Relaxed structures: Pm-3m PbTiO3(100) on P4/nmm LaCuOSe(102)

3 cells of PbTiO3(100) on 1 of LaCuOSe(102), with [010] along [010]; the film is strained by +2.9% and +1.1% in the plane and −1.2% along its normal. The learned potential PET-MAD placed the film on the substrate, for up to three pairs of terminations. DFT then relaxed up to 6 Å on each side of the interface, with the rest of the substrate held and the rest of the film rigid, and the same atoms of each slab alone.

The interface (14 Cu, 14 La, 59 O, 15 Pb, 14 Se and 15 Ti atoms), relaxed in r2SCAN+rVV10:
131
Lattice="4.0426 0 0 0 11.9122 0 0 0 51.84" pbc="T T F"
O 0 1.399 6.603
Se 4.042 9.895 6.961
Cu 0.002 7.51 7.121
La 4.041 3.62 7.279
La 2.017 0.488 7.352
Se 2.021 6.237 7.358
O 2.021 2.746 8.047
Cu 2.023 8.868 8.046
Cu 0.005 10.063 9.426
O 4.042 4.103 9.53
Se 0.002 0.611 9.985
La 4.042 6.408 10.153
La 2.019 3.207 10.4
Se 2.024 8.999 10.511
O 2.022 5.494 10.983
Cu 2.024 11.438 10.964
Cu 0 0.937 12.461
O 0 6.893 12.461
Se 0 3.389 12.947
La 0 9.172 13.106
La 2.021 5.986 13.299
Se 2.021 11.77 13.459
Cu 2.021 2.309 13.945
O 2.021 8.265 13.945
Cu 0 3.681 15.43
O 0 9.637 15.43
Se 0 6.133 15.916
La 0 0.004 16.075
La 2.021 8.729 16.268
Se 2.021 2.601 16.427
Cu 2.021 5.053 16.914
O 2.021 11.009 16.914
O 0 0.469 18.398
Cu 0 6.425 18.398
Se 0 8.876 18.885
La 0 2.748 19.044
La 2.021 11.473 19.237
Se 2.021 5.345 19.396
O 2.021 1.84 19.883
Cu 2.021 7.797 19.883
O 4.039 3.226 21.349
Cu 0.008 9.118 21.387
Se 0.018 11.609 21.824
La 4.038 5.519 21.977
La 2.018 2.295 22.196
Se 2.025 8.052 22.427
Cu 2.047 10.482 22.667
O 2.016 4.6 22.783
Cu 4.033 11.895 24.306
O 0.002 5.995 24.386
Se 3.993 2.401 24.847
La 2.001 4.978 25.081
Se 2.022 10.762 25.196
La 0.043 8.198 25.276
Cu 1.953 1.311 25.73
O 2.061 7.239 25.921
O 2.125 4.997 27.575
O 0.042 7.123 27.71
O 2.1 1.135 27.773
Ti 2.287 6.917 27.829
Ti 2.314 10.872 27.865
O 0.064 10.979 27.884
Ti 2.358 3.011 28.012
O 0.088 3.087 28.019
O 2.115 9.036 27.956
Pb 0.33 0.906 29.589
O 2.033 6.945 29.733
Pb 0.375 8.905 29.668
O 2.085 3.144 29.816
O 2.06 11.098 29.767
Pb 0.35 4.926 29.867
O 0.08 3.098 31.748
O 2.073 5.061 31.741
O 0.06 7.017 31.732
Ti 2.274 6.963 31.729
O 2.084 9.014 31.685
Ti 2.284 10.92 31.72
O 0.065 10.994 31.741
O 2.104 1.089 31.756
Ti 2.277 2.943 31.774
Pb 0.14 1.056 33.66
O 2.162 3.041 33.66
Pb 0.14 5.026 33.66
O 2.162 7.012 33.66
Pb 0.14 8.997 33.66
O 2.162 10.982 33.66
O 2.162 1.056 35.601
O 0.14 3.041 35.601
Ti 2.162 3.041 35.601
O 2.162 5.026 35.601
O 0.14 7.012 35.601
Ti 2.162 7.012 35.601
O 2.162 8.997 35.601
O 0.14 10.982 35.601
Ti 2.162 10.982 35.601
Pb 0.14 1.056 37.542
O 2.162 3.041 37.542
Pb 0.14 5.026 37.542
O 2.162 7.012 37.542
Pb 0.14 8.997 37.542
O 2.162 10.982 37.542
O 2.162 1.056 39.482
O 0.14 3.041 39.482
Ti 2.162 3.041 39.482
O 2.162 5.026 39.482
O 0.14 7.012 39.482
Ti 2.162 7.012 39.482
O 2.162 8.997 39.482
O 0.14 10.982 39.482
Ti 2.162 10.982 39.482
Pb 0.398 1.094 41.377
O 2.051 3.025 41.417
Pb 0.398 5.065 41.377
O 2.051 6.996 41.417
Pb 0.398 9.036 41.377
O 2.051 10.966 41.417
O 2.027 1.048 43.391
O 0.073 3.013 43.371
Ti 2.328 3.066 43.411
O 2.027 5.019 43.391
O 0.073 6.984 43.371
Ti 2.328 7.037 43.411
O 2.027 8.989 43.391
O 0.073 10.954 43.371
Ti 2.328 11.008 43.411
Pb 0.634 1.101 45.238
Pb 0.634 5.071 45.238
Pb 0.634 9.042 45.238
O 1.994 3.034 45.262
O 1.994 7.005 45.262
O 1.994 10.975 45.262

The strained slab of Pm-3m PbTiO3(100) alone (45 O, 15 Pb and 15 Ti atoms), relaxed in r2SCAN+rVV10:
75
Lattice="4.0426 0 0 0 11.9122 0 0 0 30.72" pbc="T T F"
O 2.252 0.991 6.642
O 2.252 4.962 6.643
O 2.252 8.933 6.642
O 0.244 2.991 6.673
O 0.244 6.961 6.673
O 0.244 10.932 6.673
Ti 2.043 3.106 6.781
Ti 2.043 7.077 6.781
Ti 2.043 11.048 6.781
Pb 4.003 1.135 8.43
Pb 4.003 5.106 8.43
Pb 4.003 9.077 8.43
O 2.252 2.989 8.582
O 2.252 6.959 8.582
O 2.252 10.93 8.582
O 2.235 1.015 10.552
O 0.217 3.012 10.566
Ti 2.043 3.113 10.583
O 2.235 4.986 10.552
O 0.217 6.983 10.566
Ti 2.043 7.084 10.583
O 2.235 8.956 10.552
O 0.217 10.954 10.566
Ti 2.043 11.055 10.583
Pb 0.143 1.048 12.483
O 2.165 3.033 12.483
Pb 0.143 5.019 12.483
O 2.165 7.004 12.483
Pb 0.143 8.989 12.483
O 2.165 10.975 12.483
O 2.165 1.048 14.423
O 0.143 3.033 14.423
Ti 2.165 3.033 14.423
O 2.165 5.019 14.423
O 0.143 7.004 14.423
Ti 2.165 7.004 14.423
O 2.165 8.989 14.423
O 0.143 10.975 14.423
Ti 2.165 10.975 14.423
Pb 0.143 1.048 16.364
O 2.165 3.033 16.364
Pb 0.143 5.019 16.364
O 2.165 7.004 16.364
Pb 0.143 8.989 16.364
O 2.165 10.975 16.364
O 2.165 1.048 18.304
O 0.143 3.033 18.304
Ti 2.165 3.033 18.304
O 2.165 5.019 18.304
O 0.143 7.004 18.304
Ti 2.165 7.004 18.304
O 2.165 8.989 18.304
O 0.143 10.975 18.304
Ti 2.165 10.975 18.304
Pb 0.401 1.087 20.199
O 2.054 3.017 20.239
Pb 0.401 5.057 20.199
O 2.054 6.988 20.239
Pb 0.401 9.028 20.199
O 2.054 10.959 20.239
O 2.03 1.04 22.213
O 0.076 3.005 22.193
Ti 2.332 3.059 22.233
O 2.03 5.011 22.213
O 0.076 6.976 22.193
Ti 2.332 7.029 22.233
O 2.03 8.982 22.213
O 0.076 10.947 22.193
Ti 2.332 11 22.233
Pb 0.637 1.093 24.06
O 1.997 3.026 24.084
Pb 0.637 5.064 24.06
O 1.997 6.997 24.084
Pb 0.637 9.034 24.06
O 1.997 10.968 24.084

The interface (14 Cu, 14 La, 59 O, 15 Pb, 14 Se and 15 Ti atoms), relaxed in r2SCAN+rVV10:
131
Lattice="4.0426 0 0 0 11.9122 0 0 0 51.84" pbc="T T F"
O 0 1.399 6.541
Se 4.042 9.895 6.899
Cu 0.002 7.51 7.059
La 4.041 3.62 7.218
La 2.017 0.488 7.29
Se 2.021 6.237 7.296
O 2.021 2.746 7.985
Cu 2.023 8.868 7.984
Cu 0.005 10.063 9.364
O 4.042 4.103 9.468
Se 0.002 0.611 9.923
La 4.042 6.408 10.091
La 2.019 3.207 10.338
Se 2.024 8.999 10.449
O 2.022 5.494 10.921
Cu 2.024 11.438 10.902
Cu 0 0.937 12.399
O 0 6.893 12.399
Se 0 3.389 12.885
La 0 9.172 13.044
La 2.021 5.986 13.237
Se 2.021 11.77 13.397
Cu 2.021 2.309 13.883
O 2.021 8.265 13.883
Cu 0 3.681 15.368
O 0 9.637 15.368
Se 0 6.133 15.854
La 0 0.004 16.013
La 2.021 8.729 16.206
Se 2.021 2.601 16.366
Cu 2.021 5.053 16.852
O 2.021 11.009 16.852
O 0 0.469 18.336
Cu 0 6.425 18.336
Se 0 8.876 18.823
La 0 2.748 18.982
La 2.021 11.473 19.175
Se 2.021 5.345 19.334
O 2.021 1.84 19.821
Cu 2.021 7.797 19.821
O 0.006 3.214 21.319
Cu 4.018 9.214 21.284
Se 4.017 11.643 21.76
La 0.004 5.469 21.963
La 2.029 2.313 22.178
Se 2.001 8.072 22.259
Cu 1.976 10.527 22.669
O 2.029 4.603 22.81
Cu 0.075 0.091 24.266
O 4.036 6.005 24.328
Se 0.081 2.495 24.838
La 3.973 8.318 24.753
Se 2.079 10.835 25.111
La 2.043 5.15 25.175
O 1.976 7.466 25.613
Cu 2.155 1.353 25.721
O 2.044 5.161 27.748
O 2.042 1.228 27.831
Pb 0.652 11.099 27.817
Pb 0.773 7.238 27.886
O 2.078 9.209 27.948
Pb 0.432 3.073 28.016
Ti 2.353 1.176 29.75
O 2.111 3.208 29.734
O 0.116 5.164 29.732
Ti 2.368 5.151 29.692
O 2.111 7.157 29.741
O 0.123 1.262 29.755
O 0.153 9.177 29.843
Ti 2.404 9.177 29.774
O 2.114 11.172 29.799
O 2.126 1.248 31.709
O 2.123 5.189 31.693
Pb 0.45 7.14 31.726
O 2.123 9.163 31.737
Pb 0.436 3.197 31.763
Pb 0.424 11.101 31.763
O 0.207 1.219 33.649
Ti 2.228 1.219 33.649
O 2.228 3.204 33.649
O 0.207 5.189 33.649
Ti 2.228 5.189 33.649
O 2.228 7.175 33.649
O 0.207 9.16 33.649
Ti 2.228 9.16 33.649
O 2.228 11.145 33.649
O 2.228 1.219 35.589
Pb 0.207 3.204 35.589
O 2.228 5.189 35.589
Pb 0.207 7.175 35.589
O 2.228 9.16 35.589
Pb 0.207 11.145 35.589
O 0.207 1.219 37.53
Ti 2.228 1.219 37.53
O 2.228 3.204 37.53
O 0.207 5.189 37.53
Ti 2.228 5.189 37.53
O 2.228 7.175 37.53
O 0.207 9.16 37.53
Ti 2.228 9.16 37.53
O 2.228 11.145 37.53
O 2.228 1.219 39.47
Pb 0.207 3.204 39.47
O 2.228 5.189 39.47
Pb 0.207 7.175 39.47
O 2.228 9.16 39.47
Pb 0.207 11.145 39.47
Ti 2.108 1.142 41.37
O 0.283 1.247 41.381
O 2.302 3.239 41.393
Ti 2.108 5.112 41.37
O 0.283 5.217 41.381
O 2.302 7.209 41.393
Ti 2.108 9.083 41.37
O 0.283 9.188 41.381
O 2.302 11.18 41.393
O 2.315 1.264 43.366
O 2.315 5.235 43.366
O 2.315 9.206 43.366
Pb 0.008 3.11 43.514
Pb 0.008 7.081 43.514
Pb 0.008 11.052 43.514
Ti 2.098 1.144 45.167
Ti 2.098 5.115 45.167
Ti 2.098 9.085 45.167
O 0.301 1.256 45.284
O 2.305 3.254 45.314
O 0.301 5.227 45.284
O 2.305 7.225 45.314
O 0.301 9.198 45.284
O 2.305 11.196 45.314

The strained slab of Pm-3m PbTiO3(100) alone (45 O, 15 Pb and 15 Ti atoms), relaxed in r2SCAN+rVV10:
75
Lattice="4.0426 0 0 0 11.9122 0 0 0 30.72" pbc="T T F"
O 2.07 1.258 6.638
O 2.07 5.228 6.638
O 2.07 9.198 6.638
Pb 0.652 3.073 6.677
Pb 0.652 7.043 6.676
Pb 0.652 11.013 6.677
Ti 2.372 1.181 8.484
O 0.134 1.301 8.515
O 2.085 3.236 8.514
Ti 2.372 5.152 8.484
O 0.134 5.272 8.516
O 2.085 7.207 8.514
Ti 2.372 9.122 8.485
O 0.134 9.243 8.516
O 2.085 11.177 8.514
O 2.122 1.266 10.484
Pb 0.434 3.123 10.529
O 2.122 5.236 10.484
Pb 0.434 7.094 10.529
O 2.122 9.207 10.484
Pb 0.434 11.065 10.529
O 0.203 1.23 12.417
Ti 2.224 1.23 12.417
O 2.224 3.216 12.417
O 0.203 5.201 12.417
Ti 2.224 5.201 12.417
O 2.224 7.186 12.417
O 0.203 9.172 12.417
Ti 2.224 9.172 12.417
O 2.224 11.157 12.417
O 2.224 1.23 14.358
Pb 0.203 3.216 14.358
O 2.224 5.201 14.358
Pb 0.203 7.186 14.358
O 2.224 9.172 14.358
Pb 0.203 11.157 14.358
O 0.203 1.23 16.299
Ti 2.224 1.23 16.299
O 2.224 3.216 16.299
O 0.203 5.201 16.299
Ti 2.224 5.201 16.299
O 2.224 7.186 16.299
O 0.203 9.172 16.299
Ti 2.224 9.172 16.299
O 2.224 11.157 16.299
O 2.224 1.23 18.239
Pb 0.203 3.216 18.239
O 2.224 5.201 18.239
Pb 0.203 7.186 18.239
O 2.224 9.172 18.239
Pb 0.203 11.157 18.239
Ti 2.104 1.153 20.139
O 0.279 1.258 20.15
Ti 2.104 5.124 20.139
O 0.279 5.229 20.15
Ti 2.104 9.095 20.139
O 0.279 9.2 20.15
O 2.298 3.25 20.161
O 2.298 7.221 20.161
O 2.298 11.192 20.161
O 2.311 1.276 22.134
O 2.311 5.247 22.134
O 2.311 9.217 22.134
Pb 0.004 3.122 22.283
Pb 0.004 7.092 22.283
Pb 0.004 11.063 22.283
Ti 2.094 1.155 23.936
Ti 2.094 5.126 23.936
Ti 2.094 9.097 23.936
O 0.297 1.268 24.053
O 2.301 3.266 24.083
O 0.297 5.239 24.053
O 2.301 7.236 24.083
O 0.297 9.21 24.053
O 2.301 11.207 24.083
